Crystal record: Mo4GaPbC2 (P-6m2)

This crystal was built from V4GaGeC2 (P-6m2; itself a constructed crystal) by replacing V by Mo, then replacing Ge by Pb.

Method
Structure relaxed by r2SCAN in the program VASP. Relaxed separately: PBEsol (VASP), the machine-learned potential PET-MAD-S 1.6 and r2SCAN-L (VASP).

Computing times, on virtual CPUs of a shared Intel Xeon server
Method | k-points | One run
r2SCAN (VASP) | 14×14×3 | not given
r2SCAN (GPAW) | 14×14×3 | 2.8 min on 8 CPUs
PBEsol (VASP) | 14×14×3 | not given
r2SCAN-L (VASP) | 14×14×3 | not given
PET-MAD-S 1.6 | n/a | under 1 s on 1 CPU
One run is the wall time to compute the 8-atom cell from scratch, at fixed geometry with those k-points, plus any analysis of its bands, orbitals and charges, which differs between methods.

The formation energy's elemental references include diamond-cubic C. r2SCAN-L is an orbital-free form of r2SCAN, which takes the density's Laplacian in place of the kinetic energy density. The density of states is a broadened average over interpolated bands, and can be 20% or more from the value at the Fermi level itself.

Structure
data_Mo4GaPbC2
_symmetry_space_group_name_H-M 'P-6m2'
_symmetry_Int_Tables_number 187
_cell_length_a 3.171
_cell_length_b 3.171
_cell_length_c 13.204
_cell_angle_alpha 90
_cell_angle_beta 90
_cell_angle_gamma 120
loop_
_atom_site_label
_atom_site_fract_x
_atom_site_fract_y
_atom_site_fract_z
C1 0.3333 0.6667 0.2372
Mo1 0.6667 0.3333 0.3168
Mo2 0 0 0.151
Ga1 0.6667 0.3333 0
Pb1 0 0 0.5

Properties
Property | Method and value
Formation energy (eV/atom) | r2SCAN gives 0.014, PBEsol gives −0.025, PET-MAD-S 1.6 gives 0.021, r2SCAN-L gives 0.029
Volume per atom (Å³) | r2SCAN gives 14.37, PBEsol gives 14.08, PET-MAD-S 1.6 gives 14.29, r2SCAN-L gives 14.50
Bulk modulus (GPa) | PET-MAD-S 1.6 gives 183
Density of states at E_F (states/eV per atom) | r2SCAN gives 0.58, PBEsol gives 0.61, r2SCAN-L gives 0.64

It has no band gap in r2SCAN, and the states at the Fermi level are mainly Mo d.

Stability
At 0 K, PET-MAD-S 1.6 finds no imaginary vibration in a supercell of 32 atoms.